Relaxed structures from a DFT study of these cases:
- the reaction MoCl5 → MoCl4* + Cl* at a full inhibitor layer of acetic acid (bound by AcOH → C2H3O2* + ½ H2; 7.4 per nm²), less one molecule per cell, on bare W(110)
- MoCl5 adsorbed on a full inhibitor layer of acetic acid (bound by AcOH → C2H3O2* + ½ H2; 7.4 per nm²), less one molecule per cell, on bare W(110)
- the reaction [C2H3O2]* + MoCl5 → Cl* + [C2H3O2]MoCl4* at a full inhibitor layer of acetic acid (bound by AcOH → C2H3O2* + ½ H2; 7.4 per nm²), less one molecule per cell, on bare W(110)
- the reaction MoCl5 → MoCl4* + Cl* at a full inhibitor layer of acetic acid (bound by AcOH → C2H3O2* + ½ H2; 7.4 per nm²) on bare W(110)
- MoCl5 adsorbed on a full inhibitor layer of acetic acid (bound by AcOH → C2H3O2* + ½ H2; 7.4 per nm²) on bare W(110)
- the reaction [C2H3O2]* + MoCl5 → Cl* + [C2H3O2]MoCl4* at a full inhibitor layer of acetic acid (bound by AcOH → C2H3O2* + ½ H2; 7.4 per nm²) on bare W(110)

They can include metastable forms and reference structures, such as a clean host or a free molecule. Learned potentials proposed many of the starting structures, and made any amorphous part.

A slab (C22Cl5H33MoO22W84, net moment 1.9 μB), relaxed in r2SCAN+rVV10 with the first 42 atoms held:
167
Lattice="12.9382 0 0 -5.9863 11.47 0 0 0 30" pbc="T T F"
W 3.862 0.273 6
W 11.586 0.819 6
W 6.373 1.365 6
W 1.159 1.912 6
W 8.883 2.458 6
W 3.669 3.004 6
W -1.545 3.55 6
W 6.179 4.096 6
W 0.965 4.643 6
W 8.69 5.189 6
W 3.476 5.735 6
W -1.738 6.281 6
W 5.986 6.827 6
W 0.772 7.374 6
W 8.497 7.92 6
W 3.283 8.466 6
W -1.931 9.012 6
W 5.793 9.558 6
W 0.579 10.104 6
W -4.635 10.651 6
W 3.09 11.197 6
W 0 0 8.235
W 7.724 0.546 8.235
W 2.51 1.092 8.235
W 10.235 1.639 8.235
W 5.021 2.185 8.235
W -0.193 2.731 8.235
W 7.531 3.277 8.235
W 2.317 3.823 8.235
W 10.042 4.37 8.235
W 4.828 4.916 8.235
W -0.386 5.462 8.235
W 7.338 6.008 8.235
W 2.124 6.554 8.235
W -3.09 7.101 8.235
W 4.635 7.647 8.235
W -0.579 8.193 8.235
W 7.145 8.739 8.235
W 1.931 9.285 8.235
W -3.283 9.832 8.235
W 4.441 10.378 8.235
W -0.772 10.924 8.235
W -1.927 9.01 10.444
W 3.857 0.274 10.46
W 11.586 0.813 10.459
W 6.37 1.365 10.481
W 1.158 1.919 10.456
W 8.881 2.454 10.46
W 3.674 3.016 10.469
W -1.552 3.552 10.45
W 6.172 4.091 10.476
W 0.973 4.64 10.464
W 8.68 5.191 10.457
W 3.48 5.732 10.469
W -1.727 6.285 10.455
W 5.975 6.823 10.475
W 0.776 7.37 10.479
W 8.499 7.918 10.453
W 3.281 8.464 10.467
W 5.795 9.563 10.473
W 0.579 10.107 10.46
W -4.629 10.651 10.455
W 3.089 11.196 10.454
W -0.21 2.737 12.638
W 10.038 4.367 12.641
W 12.923 0.023 12.661
W 7.726 0.522 12.688
W 2.529 1.082 12.657
W 10.194 1.658 12.665
W 5.022 2.177 12.692
W 7.513 3.269 12.673
W 2.291 3.829 12.696
W -0.398 5.472 12.664
W 7.36 5.978 12.662
W 2.139 6.544 12.685
W -3.092 7.12 12.653
W 4.665 7.655 12.676
W -0.582 8.185 12.684
W 7.153 8.763 12.656
W 1.971 9.263 12.662
W -3.291 9.821 12.667
W 4.441 10.405 12.686
W -0.754 10.889 12.654
W 4.809 4.93 12.795
O 12.718 0.012 14.715
O 2.52 0.816 14.697
O 10.158 1.946 14.727
O -0.104 2.844 14.693
O 7.331 3.121 14.724
O 1.967 3.622 14.731
O 9.98 4.158 14.699
O 4.777 4.98 14.731
O -0.431 5.687 14.715
O 7.661 6.075 14.69
O -3.258 6.979 14.69
O 4.905 7.846 14.747
O -0.624 7.9 14.745
O 6.959 8.682 14.704
O 2.045 9.027 14.715
O -3.267 10.071 14.698
O 4.663 10.676 14.747
O -0.552 10.899 14.698
O 7.494 0.257 14.753
O 5.286 2.255 14.757
O 2.245 6.818 14.764
C 10.014 3.055 15.323
C 0.928 3.212 15.333
C 8.666 6.527 15.313
C -0.591 6.781 15.343
C 2.252 7.947 15.346
C 5.927 8.303 15.347
C -3.332 11.18 15.309
C 0.511 11.188 15.332
C 5.659 11.202 15.335
C 6.331 2.659 15.359
C 4.84 5.079 16.049
H 3.549 3.471 16.53
H 2.784 5.039 16.484
O 5.79 5.574 16.62
C 11.568 0.085 16.78
C 6.42 2.575 16.844
C 0.886 3.135 16.822
C 9.861 3.094 16.806
C 3.683 4.516 16.801
C 8.694 6.567 16.797
C -0.719 6.711 16.825
C 2.516 8.033 16.812
C 5.929 8.447 16.826
C 0.552 10.844 16.779
C -3.255 11.198 16.783
H 11.695 1.162 16.856
H 0.295 9.79 16.881
H 2.948 9.004 17.038
H 3.21 0.644 17.121
H 7.237 1.905 17.109
H 9.031 3.751 17.056
H -1.417 5.916 17.08
H 3.183 7.235 17.128
H 8.907 7.587 17.126
H 5.067 9.03 17.14
H -2.716 10.323 17.147
H 9.687 2.103 17.213
H 1.638 2.44 17.197
H -0.089 2.796 17.153
H 9.517 5.953 17.157
H 7.759 6.216 17.217
H 6.843 8.927 17.162
H 1.532 11.035 17.209
H -4.267 11.182 17.198
H 4.622 11.272 17.205
H 5.496 2.206 17.279
H 10.761 3.516 17.26
H 6.649 3.557 17.254
H 1.098 4.104 17.27
H 0.24 6.42 17.26
H 5.841 7.467 17.288
H -1.048 7.652 17.261
H -0.208 11.391 17.339
H 1.588 7.955 17.38
H 6.392 11.105 17.355
H 3.853 4.621 17.87
Cl -4.477 9.258 19.319
Cl 4.284 1.139 19.457
Cl -1.262 9.395 19.72
Cl 1.083 0.931 19.951
Mo -3.077 10.888 20.158
Cl -3.037 10.766 22.369

A slab (C22Cl5H33MoO22W84, net moment 1.9 μB), relaxed in r2SCAN+rVV10 with the first 42 atoms held:
167
Lattice="12.9382 0 0 -5.9863 11.47 0 0 0 30" pbc="T T F"
W 3.862 0.273 6
W 11.586 0.819 6
W 6.373 1.365 6
W 1.159 1.912 6
W 8.883 2.458 6
W 3.669 3.004 6
W -1.545 3.55 6
W 6.179 4.096 6
W 0.965 4.643 6
W 8.69 5.189 6
W 3.476 5.735 6
W -1.738 6.281 6
W 5.986 6.827 6
W 0.772 7.374 6
W 8.497 7.92 6
W 3.283 8.466 6
W -1.931 9.012 6
W 5.793 9.558 6
W 0.579 10.104 6
W -4.635 10.651 6
W 3.09 11.197 6
W 0 0 8.235
W 7.724 0.546 8.235
W 2.51 1.092 8.235
W 10.235 1.639 8.235
W 5.021 2.185 8.235
W -0.193 2.731 8.235
W 7.531 3.277 8.235
W 2.317 3.823 8.235
W 10.042 4.37 8.235
W 4.828 4.916 8.235
W -0.386 5.462 8.235
W 7.338 6.008 8.235
W 2.124 6.554 8.235
W -3.09 7.101 8.235
W 4.635 7.647 8.235
W -0.579 8.193 8.235
W 7.145 8.739 8.235
W 1.931 9.285 8.235
W -3.283 9.832 8.235
W 4.441 10.378 8.235
W -0.772 10.924 8.235
W -1.927 9.01 10.445
W 3.858 0.275 10.46
W 11.585 0.813 10.459
W 6.371 1.365 10.482
W 1.158 1.92 10.456
W 8.881 2.455 10.46
W 3.674 3.014 10.468
W -1.554 3.553 10.451
W 6.172 4.091 10.476
W 0.972 4.64 10.464
W 8.68 5.191 10.458
W 3.481 5.732 10.468
W -1.728 6.284 10.455
W 5.976 6.823 10.474
W 0.776 7.37 10.478
W 8.499 7.918 10.453
W 3.282 8.464 10.466
W 5.796 9.563 10.474
W 0.579 10.107 10.46
W -4.629 10.652 10.455
W 3.089 11.195 10.455
W -0.21 2.737 12.637
W 10.038 4.368 12.644
W 12.923 0.024 12.66
W 7.726 0.524 12.689
W 2.529 1.082 12.659
W 10.195 1.659 12.666
W 5.024 2.178 12.693
W 7.512 3.269 12.675
W 2.292 3.829 12.695
W -0.398 5.472 12.662
W 7.361 5.98 12.664
W 2.139 6.545 12.683
W -3.093 7.118 12.653
W 4.664 7.657 12.674
W -0.58 8.186 12.682
W 7.152 8.763 12.656
W 1.971 9.263 12.661
W -3.292 9.821 12.665
W 4.441 10.405 12.687
W -0.753 10.889 12.654
W 4.809 4.929 12.793
O 12.717 0.01 14.711
O 2.518 0.812 14.697
O 10.163 1.945 14.727
O -0.1 2.846 14.691
O 7.328 3.117 14.729
O 1.972 3.622 14.725
O 9.98 4.158 14.704
O 4.781 4.984 14.728
O -0.43 5.689 14.716
O 7.663 6.079 14.693
O -3.256 6.983 14.695
O 4.901 7.848 14.745
O -0.625 7.903 14.745
O 6.957 8.681 14.707
O 2.046 9.026 14.716
O -3.264 10.068 14.697
O 4.661 10.678 14.746
O -0.55 10.899 14.702
O 7.497 0.256 14.755
O 5.281 2.254 14.762
O 2.247 6.816 14.761
C 10.021 3.053 15.327
C 0.932 3.218 15.33
C 8.665 6.536 15.316
C -0.595 6.784 15.34
C 2.255 7.945 15.344
C 5.923 8.304 15.347
C -3.326 11.176 15.308
C 0.514 11.187 15.333
C 5.659 11.203 15.334
C 6.326 2.658 15.364
C 4.841 5.088 16.045
H 3.562 3.48 16.539
H 2.777 5.037 16.467
O 5.792 5.579 16.618
C 11.576 0.082 16.778
C 6.417 2.576 16.85
C 9.885 3.087 16.811
C 0.887 3.166 16.817
C 3.682 4.531 16.795
C 8.684 6.586 16.802
C -0.733 6.716 16.823
C 2.524 8.026 16.809
C 5.92 8.448 16.827
C 0.56 10.838 16.78
C -3.216 11.2 16.78
H 11.723 1.156 16.864
H 0.312 9.78 16.872
H 2.966 8.993 17.035
H 3.509 0.475 17.072
H 7.232 1.904 17.114
H 9.076 3.764 17.077
H -1.418 5.908 17.076
H 3.184 7.222 17.124
H 8.891 7.61 17.123
H 5.079 9.065 17.131
H 1.812 0.049 17.203
H 9.691 2.098 17.213
H 1.715 2.584 17.221
H -0.042 2.725 17.159
H 0.977 4.168 17.238
H 9.505 5.973 17.17
H 7.747 6.235 17.215
H -1.089 7.656 17.24
H 6.845 8.9 17.168
H -2.946 10.226 17.178
H 1.541 11.032 17.206
H 4.627 11.284 17.207
H 5.491 2.217 17.292
H 10.804 3.476 17.258
H 6.654 3.558 17.255
H 0.227 6.453 17.27
H 5.792 7.473 17.29
H 6.392 11.086 17.349
H -0.202 11.374 17.346
H 1.597 7.955 17.379
H 3.843 4.647 17.864
Cl 3.442 1.905 19.334
Cl -4.734 9.68 19.41
Cl 0.308 1.273 19.901
Cl -1.597 10.332 19.974
Mo 2.349 0.07 20.21
Cl 2.338 0.122 22.428

A slab (C22Cl5H33MoO22W84, net moment 2.1 μB), relaxed in r2SCAN+rVV10 with the first 42 atoms held:
167
Lattice="12.9382 0 0 -5.9863 11.47 0 0 0 30" pbc="T T F"
W 3.862 0.273 6
W 11.586 0.819 6
W 6.373 1.365 6
W 1.159 1.912 6
W 8.883 2.458 6
W 3.669 3.004 6
W -1.545 3.55 6
W 6.179 4.096 6
W 0.965 4.643 6
W 8.69 5.189 6
W 3.476 5.735 6
W -1.738 6.281 6
W 5.986 6.827 6
W 0.772 7.374 6
W 8.497 7.92 6
W 3.283 8.466 6
W -1.931 9.012 6
W 5.793 9.558 6
W 0.579 10.104 6
W -4.635 10.651 6
W 3.09 11.197 6
W 0 0 8.235
W 7.724 0.546 8.235
W 2.51 1.092 8.235
W 10.235 1.639 8.235
W 5.021 2.185 8.235
W -0.193 2.731 8.235
W 7.531 3.277 8.235
W 2.317 3.823 8.235
W 10.042 4.37 8.235
W 4.828 4.916 8.235
W -0.386 5.462 8.235
W 7.338 6.008 8.235
W 2.124 6.554 8.235
W -3.09 7.101 8.235
W 4.635 7.647 8.235
W -0.579 8.193 8.235
W 7.145 8.739 8.235
W 1.931 9.285 8.235
W -3.283 9.832 8.235
W 4.441 10.378 8.235
W -0.772 10.924 8.235
W -1.553 3.552 10.44
W 8.68 5.195 10.45
W -1.731 6.288 10.447
W 3.869 0.269 10.491
W 11.587 0.814 10.45
W 6.36 1.36 10.485
W 1.164 1.915 10.455
W 8.882 2.452 10.453
W 3.677 3.007 10.469
W 6.173 4.091 10.471
W 0.975 4.638 10.451
W 3.484 5.731 10.46
W 5.976 6.824 10.468
W 0.775 7.379 10.478
W 8.5 7.921 10.454
W 3.274 8.465 10.466
W -1.921 9.019 10.465
W 5.794 9.56 10.465
W 0.574 10.113 10.484
W -4.624 10.652 10.46
W 3.081 11.191 10.452
W 12.909 0.024 12.644
W 10.225 1.673 12.643
W -0.197 2.729 12.633
W 7.527 3.281 12.646
W 10.041 4.379 12.63
W -0.392 5.447 12.62
W -3.099 7.121 12.65
W 7.752 0.505 12.716
W 2.526 1.091 12.677
W 5.031 2.175 12.711
W 2.303 3.823 12.679
W 7.36 5.99 12.652
W 2.142 6.542 12.663
W 4.655 7.657 12.671
W -0.576 8.173 12.694
W 7.137 8.759 12.654
W 1.961 9.257 12.707
W -3.318 9.836 12.679
W 4.438 10.39 12.653
W 4.806 4.936 12.775
W -0.768 10.899 12.779
O 12.66 0.031 14.704
O 2.383 0.825 14.727
O 10.283 1.999 14.69
O -0.056 2.823 14.686
O 7.35 3.26 14.673
O 2.005 3.626 14.709
O 9.989 4.194 14.693
O 4.788 5.025 14.711
O -0.416 5.55 14.667
O 7.648 6.085 14.682
O 2.211 6.735 14.733
O -3.275 7.003 14.705
O -0.612 7.752 14.745
O 4.872 7.86 14.742
O 6.927 8.692 14.709
O 2.006 8.943 14.744
O -3.509 10.076 14.725
O 4.632 10.647 14.699
O 5.329 2.345 14.764
O -0.853 10.887 14.827
Cl 7.891 0.384 15.009
C 6.361 2.809 15.335
C 10.072 3.086 15.304
C 0.976 3.204 15.315
C 8.642 6.544 15.311
C -0.602 6.62 15.317
C 5.885 8.331 15.342
C -3.683 11.178 15.329
C 5.589 11.219 15.302
C 2.17 7.846 15.353
C 4.809 5.181 16.025
H -1.91 8.942 16.125
C -0.9 10.813 16.084
H 2.751 5.046 16.4
H 3.603 3.53 16.545
O 5.726 5.732 16.598
C 11.408 0.141 16.73
O 5.363 0.345 16.825
H 11.647 1.197 16.806
C 6.495 2.871 16.816
C 9.902 3.078 16.786
C 0.949 3.15 16.806
C 3.665 4.593 16.768
C -0.811 6.472 16.79
C 8.642 6.586 16.8
C 2.35 7.867 16.829
C 5.855 8.53 16.82
C -1.298 9.558 16.771
C -4 11.182 16.78
H 1.09 0.307 16.933
H -1.021 5.428 17.008
H 3.402 8.064 17.028
H -0.376 9.029 17.017
H 7.171 2.058 17.105
H 9.515 2.122 17.131
H 0.04 2.664 17.145
H 6.966 3.803 17.11
H 9.228 3.877 17.078
H -1.631 7.094 17.131
H 8.838 7.611 17.121
H 5.02 9.177 17.08
H -4.151 10.17 17.147
H 4.397 11.437 17.055
H 1.817 2.617 17.195
H 0.988 4.159 17.221
H 9.459 5.973 17.177
H 7.695 6.237 17.196
H 6.784 8.986 17.152
H 5.531 2.791 17.312
H 10.865 3.258 17.273
H 0.077 6.775 17.345
H 2.117 6.906 17.276
H 5.711 7.576 17.32
H 1.79 8.682 17.285
H 2.775 0.207 17.351
H 6.111 11.076 17.378
H -1.798 9.79 17.709
H 3.8 4.747 17.836
Cl 1.94 11.067 18.321
Mo 5.824 0.645 18.785
Cl 3.726 1.774 19.018
Cl 6.888 2.245 20.013
Cl -0.78 10.47 20.188

A slab (C20Cl5H30MoO20W84, net moment 1.9 μB), relaxed in r2SCAN+rVV10 with the first 42 atoms held:
160
Lattice="12.9382 0 0 -5.9863 11.47 0 0 0 30" pbc="T T F"
W 3.862 0.273 6
W 11.586 0.819 6
W 6.373 1.365 6
W 1.159 1.912 6
W 8.883 2.458 6
W 3.669 3.004 6
W -1.545 3.55 6
W 6.179 4.096 6
W 0.965 4.643 6
W 8.69 5.189 6
W 3.476 5.735 6
W -1.738 6.281 6
W 5.986 6.827 6
W 0.772 7.374 6
W 8.497 7.92 6
W 3.283 8.466 6
W -1.931 9.012 6
W 5.793 9.558 6
W 0.579 10.104 6
W -4.635 10.651 6
W 3.09 11.197 6
W 0 0 8.235
W 7.724 0.546 8.235
W 2.51 1.092 8.235
W 10.235 1.639 8.235
W 5.021 2.185 8.235
W -0.193 2.731 8.235
W 7.531 3.277 8.235
W 2.317 3.823 8.235
W 10.042 4.37 8.235
W 4.828 4.916 8.235
W -0.386 5.462 8.235
W 7.338 6.008 8.235
W 2.124 6.554 8.235
W -3.09 7.101 8.235
W 4.635 7.647 8.235
W -0.579 8.193 8.235
W 7.145 8.739 8.235
W 1.931 9.285 8.235
W -3.283 9.832 8.235
W 4.441 10.378 8.235
W -0.772 10.924 8.235
W -1.928 9.016 10.45
W 3.858 0.273 10.469
W 11.592 0.816 10.469
W 6.375 1.364 10.484
W 1.157 1.918 10.471
W 8.887 2.457 10.466
W 3.671 3.005 10.459
W -1.553 3.547 10.464
W 6.179 4.088 10.467
W 0.968 4.637 10.464
W 8.682 5.19 10.461
W 3.479 5.734 10.467
W -1.737 6.283 10.458
W 5.973 6.811 10.452
W 0.772 7.37 10.478
W 8.494 7.923 10.457
W 3.278 8.464 10.464
W 5.798 9.562 10.464
W 0.579 10.109 10.465
W -4.619 10.672 10.455
W 3.093 11.193 10.455
W 7.153 8.75 12.533
W 12.931 0 12.685
W 7.738 0.534 12.685
W 2.529 1.077 12.687
W 10.22 1.648 12.678
W 5.012 2.2 12.689
W -0.179 2.722 12.683
W 7.511 3.297 12.677
W 2.316 3.837 12.69
W 10.034 4.359 12.673
W 4.812 4.941 12.686
W -0.413 5.462 12.656
W 7.342 6.012 12.665
W 2.116 6.551 12.677
W -3.111 7.113 12.651
W 4.672 7.654 12.668
W -0.59 8.192 12.68
W 1.957 9.266 12.674
W -3.29 9.832 12.691
W 4.448 10.367 12.685
W -0.754 10.899 12.67
O 7.507 0.343 14.746
O 2.51 0.815 14.746
O 10.242 1.9 14.736
O 0.042 2.861 14.746
O 7.296 3.227 14.735
O 2.098 3.711 14.739
O 9.99 4.11 14.735
O 4.883 5.237 14.742
O -0.467 5.668 14.693
O 7.521 6.344 14.741
O 2.125 6.807 14.749
O -3.305 7.018 14.706
O 4.776 7.461 14.748
O -0.676 7.88 14.729
O 1.952 9.022 14.732
O -3.292 10.069 14.746
O 4.627 10.504 14.741
O -0.541 10.978 14.718
O 5.233 2.395 14.754
O 6.725 11.243 14.76
C 10.094 3.003 15.347
C -0.683 6.753 15.317
C 8.56 6.779 15.335
C 0.508 11.331 15.342
C 6.245 2.872 15.353
C 1.077 3.281 15.355
C 4.865 6.348 15.355
C 2.056 7.923 15.356
C 5.659 10.891 15.36
C -3.368 11.178 15.361
C 6.231 3.025 16.835
C 10.055 2.998 16.834
C 1.084 3.274 16.845
C 4.961 6.334 16.843
C -0.977 6.664 16.763
C 8.502 7.075 16.793
C 2.09 7.958 16.846
C -3.348 11.171 16.848
C 0.516 11.16 16.818
H -1.768 5.928 16.906
C 5.642 10.9 16.852
H 7.55 7.541 17.045
H 6.554 4.032 17.09
H 5.957 5.996 17.128
H -3.625 7.734 17.086
H 0.233 10.137 17.056
H 12.063 0.357 17.225
H 2.921 0.679 17.233
H 9.76 2.019 17.206
H 0.698 2.323 17.212
H 5.241 2.834 17.241
H 11.051 3.231 17.221
H 2.088 3.443 17.224
H 9.381 3.77 17.201
H 0.427 4.063 17.221
H -1.283 7.628 17.157
H 1.135 8.31 17.24
H 2.847 8.672 17.172
H 6.252 10.075 17.232
H -2.674 10.402 17.222
H 4.625 10.786 17.22
H -4.348 10.93 17.219
H 1.492 11.387 17.241
H 5.739 0.324 17.272
H 6.954 2.342 17.283
H 4.245 5.625 17.258
H -0.112 6.313 17.331
H 2.284 6.977 17.268
H 4.797 7.324 17.257
H 8.584 6.161 17.388
Cl -1.175 9.263 19.243
Cl -2.513 5.302 19.506
Cl 0.443 6.561 20.074
Cl -4.064 8.091 20.165
Mo -1.813 7.329 20.322
Cl -1.714 7.439 22.541

A slab (C20Cl5H30MoO20W84, net moment 1.9 μB), relaxed in r2SCAN+rVV10 with the first 42 atoms held:
160
Lattice="12.9382 0 0 -5.9863 11.47 0 0 0 30" pbc="T T F"
W 3.862 0.273 6
W 11.586 0.819 6
W 6.373 1.365 6
W 1.159 1.912 6
W 8.883 2.458 6
W 3.669 3.004 6
W -1.545 3.55 6
W 6.179 4.096 6
W 0.965 4.643 6
W 8.69 5.189 6
W 3.476 5.735 6
W -1.738 6.281 6
W 5.986 6.827 6
W 0.772 7.374 6
W 8.497 7.92 6
W 3.283 8.466 6
W -1.931 9.012 6
W 5.793 9.558 6
W 0.579 10.104 6
W -4.635 10.651 6
W 3.09 11.197 6
W 0 0 8.235
W 7.724 0.546 8.235
W 2.51 1.092 8.235
W 10.235 1.639 8.235
W 5.021 2.185 8.235
W -0.193 2.731 8.235
W 7.531 3.277 8.235
W 2.317 3.823 8.235
W 10.042 4.37 8.235
W 4.828 4.916 8.235
W -0.386 5.462 8.235
W 7.338 6.008 8.235
W 2.124 6.554 8.235
W -3.09 7.101 8.235
W 4.635 7.647 8.235
W -0.579 8.193 8.235
W 7.145 8.739 8.235
W 1.931 9.285 8.235
W -3.283 9.832 8.235
W 4.441 10.378 8.235
W -0.772 10.924 8.235
W 5.974 6.811 10.45
W 3.858 0.273 10.469
W 11.591 0.816 10.468
W 6.375 1.366 10.485
W 1.156 1.919 10.471
W 8.886 2.457 10.467
W 3.67 3.005 10.457
W -1.553 3.549 10.466
W 6.18 4.087 10.466
W 0.966 4.638 10.466
W 8.683 5.189 10.462
W 3.478 5.733 10.465
W -1.735 6.284 10.464
W 0.77 7.369 10.479
W 8.495 7.922 10.459
W 3.279 8.465 10.459
W -1.929 9.014 10.452
W 5.799 9.562 10.463
W 0.577 10.11 10.463
W -4.62 10.671 10.454
W 3.093 11.195 10.454
W 7.155 8.749 12.535
W 12.931 0 12.684
W 7.736 0.535 12.689
W 2.528 1.076 12.681
W 10.218 1.646 12.678
W 5.012 2.203 12.689
W -0.181 2.724 12.679
W 7.51 3.294 12.682
W 2.316 3.838 12.689
W 10.036 4.359 12.676
W 4.812 4.936 12.684
W -0.414 5.467 12.675
W 7.345 6.009 12.66
W 2.115 6.549 12.672
W -3.108 7.114 12.66
W 4.677 7.653 12.662
W -0.593 8.19 12.688
W 1.957 9.272 12.658
W -3.291 9.83 12.689
W 4.449 10.367 12.682
W -0.755 10.899 12.667
O 2.514 0.813 14.746
O 10.249 1.898 14.74
O 0.042 2.848 14.74
O 7.291 3.224 14.739
O 2.102 3.69 14.735
O 9.995 4.108 14.741
O 4.893 5.233 14.725
O -0.461 5.685 14.732
O 7.536 6.307 14.739
O 2.148 6.826 14.731
O -3.295 7 14.726
O 4.797 7.455 14.737
O 1.963 9.04 14.698
O -3.289 10.065 14.747
O 4.628 10.502 14.733
O -0.544 10.965 14.718
O 7.502 0.332 14.756
O 5.23 2.389 14.754
O -0.656 7.899 14.75
O 6.724 11.244 14.758
C 1.087 3.242 15.348
C 4.895 6.342 15.346
C 8.577 6.712 15.343
C 2.109 7.949 15.329
C 0.508 11.302 15.345
C 6.241 2.862 15.357
C 10.117 3.002 15.35
C -0.63 6.781 15.352
C 5.659 10.888 15.357
C -3.359 11.176 15.357
C 6.234 2.985 16.843
C 10.121 3.007 16.84
C 1.114 3.187 16.834
C 5.03 6.315 16.822
C -0.798 6.725 16.833
C 8.527 6.902 16.823
C 2.254 8.014 16.798
C 5.635 10.876 16.846
C 0.52 11.093 16.82
C -3.323 11.166 16.847
H 3.085 8.678 17.043
H 0.165 10.085 17.033
H 6.577 3.978 17.128
H 6.001 5.903 17.085
H -1.584 6.005 17.067
H 7.642 7.481 17.092
H 12.202 0.235 17.247
H 2.917 0.68 17.234
H 10.01 2 17.232
H 0.595 2.297 17.187
H 2.137 3.212 17.199
H 11.07 3.423 17.19
H 9.322 3.648 17.213
H 0.596 4.062 17.235
H 2.42 7.031 17.225
H -3.518 7.41 17.174
H -1.053 7.7 17.24
H 6.081 9.944 17.209
H -2.609 10.42 17.194
H -4.309 10.884 17.225
H 4.612 10.91 17.211
H 1.514 11.232 17.239
H 5.803 0.307 17.297
H 6.944 2.273 17.267
H 5.243 2.811 17.254
H 4.286 5.65 17.262
H 8.437 5.937 17.328
H 0.118 6.374 17.314
H 4.946 7.306 17.258
H 1.373 8.448 17.267
Cl 2.388 5.29 19.248
Cl 4.349 8.929 19.488
Cl 1.221 8.204 20.121
Cl 5.413 5.948 20.26
Mo 3.316 7.076 20.363
Cl 3.193 7.004 22.584

A slab (C20Cl5H30MoO20W84, net moment 2.6 μB), relaxed in r2SCAN+rVV10 with the first 42 atoms held:
160
Lattice="12.9382 0 0 -5.9863 11.47 0 0 0 30" pbc="T T F"
W 3.862 0.273 6
W 11.586 0.819 6
W 6.373 1.365 6
W 1.159 1.912 6
W 8.883 2.458 6
W 3.669 3.004 6
W -1.545 3.55 6
W 6.179 4.096 6
W 0.965 4.643 6
W 8.69 5.189 6
W 3.476 5.735 6
W -1.738 6.281 6
W 5.986 6.827 6
W 0.772 7.374 6
W 8.497 7.92 6
W 3.283 8.466 6
W -1.931 9.012 6
W 5.793 9.558 6
W 0.579 10.104 6
W -4.635 10.651 6
W 3.09 11.197 6
W 0 0 8.235
W 7.724 0.546 8.235
W 2.51 1.092 8.235
W 10.235 1.639 8.235
W 5.021 2.185 8.235
W -0.193 2.731 8.235
W 7.531 3.277 8.235
W 2.317 3.823 8.235
W 10.042 4.37 8.235
W 4.828 4.916 8.235
W -0.386 5.462 8.235
W 7.338 6.008 8.235
W 2.124 6.554 8.235
W -3.09 7.101 8.235
W 4.635 7.647 8.235
W -0.579 8.193 8.235
W 7.145 8.739 8.235
W 1.931 9.285 8.235
W -3.283 9.832 8.235
W 4.441 10.378 8.235
W -0.772 10.924 8.235
W 3.092 11.194 10.448
W 3.858 0.274 10.466
W 11.589 0.817 10.468
W 6.377 1.36 10.475
W 1.165 1.928 10.47
W 8.887 2.452 10.461
W 3.668 3.002 10.455
W -1.553 3.556 10.459
W 6.182 4.087 10.457
W 0.968 4.639 10.452
W 8.684 5.196 10.459
W 3.472 5.723 10.464
W -1.736 6.282 10.461
W 5.983 6.833 10.462
W 0.769 7.368 10.479
W 8.496 7.924 10.458
W 3.279 8.467 10.465
W -1.931 9.01 10.451
W 5.796 9.566 10.478
W 0.579 10.105 10.463
W -4.63 10.654 10.471
W -0.19 2.767 12.646
W 4.836 4.912 12.645
W -0.006 0.054 12.668
W 7.739 0.523 12.688
W 2.573 1.088 12.681
W 10.189 1.625 12.668
W 5.037 2.177 12.673
W 7.516 3.289 12.656
W 10.03 4.363 12.662
W -0.418 5.456 12.675
W 7.344 6.023 12.659
W 2.1 6.544 12.666
W -3.119 7.118 12.661
W 4.65 7.621 12.651
W -0.598 8.179 12.682
W 7.099 8.806 12.685
W 1.963 9.271 12.664
W -3.291 9.824 12.682
W 4.481 10.356 12.704
W -0.743 10.891 12.658
W 2.327 3.823 12.759
O 7.509 0.334 14.746
O 0.023 0.385 14.749
O 2.694 0.795 14.741
O 10.09 1.878 14.738
O 5.26 2.344 14.722
O -0.26 2.583 14.691
O 7.299 3.22 14.714
O 9.95 4.103 14.725
O 4.99 5.152 14.683
O -0.511 5.661 14.713
O 7.532 6.233 14.738
O 2.085 6.829 14.733
O -3.327 7.009 14.722
O 4.686 7.347 14.742
O 1.963 9.047 14.726
O -3.239 10.043 14.73
O -0.526 10.94 14.718
O -0.679 7.88 14.758
O 6.805 9.059 14.753
O 4.822 10.142 14.758
Cl 2.362 3.83 15.066
C -0.093 1.508 15.332
C 6.251 2.848 15.328
C 9.96 2.99 15.333
C 4.841 6.232 15.326
C -0.681 6.749 15.337
C 8.554 6.68 15.337
C 2.054 7.941 15.337
C 5.824 9.622 15.339
C -3.196 11.155 15.34
C 0.521 11.3 15.337
C -0.04 1.583 16.819
C 6.2 3.005 16.805
C 9.815 3.006 16.818
C 4.838 6.142 16.81
C -0.897 6.651 16.81
C 8.517 6.841 16.82
C 2.126 7.967 16.828
C 5.873 9.688 16.83
C -3.017 11.127 16.821
C 0.551 11.114 16.815
H -1.763 6.011 16.979
H 0.187 10.114 17.047
H 0.021 2.62 17.135
H 8.947 3.608 17.086
H 6.601 3.977 17.082
H 4.121 5.378 17.12
H 7.514 7.104 17.144
H -3.714 7.608 17.129
H 2.935 8.633 17.132
H 6.783 10.207 17.13
H -2.18 10.472 17.059
H 3.143 0.654 17.219
H 0.83 1.049 17.194
H 12.008 1.115 17.243
H 9.697 1.998 17.207
H 5.178 2.907 17.164
H 5.814 5.811 17.157
H 2.278 6.969 17.23
H 1.204 8.381 17.233
H 5.926 8.683 17.246
H 5.002 10.208 17.224
H 1.556 11.253 17.206
H 5.855 0.344 17.3
H 6.827 2.258 17.292
H 10.696 3.471 17.266
H 8.79 5.899 17.304
H -0.04 6.161 17.276
H 4.596 7.089 17.277
H -1.069 7.628 17.256
H -3.902 10.689 17.289
Cl 2.569 3.597 18.562
Cl 5.069 1.219 19.852
Cl 5.892 4.588 19.978
Mo 4.05 3.236 20.267
Cl 2.638 3.443 22.047
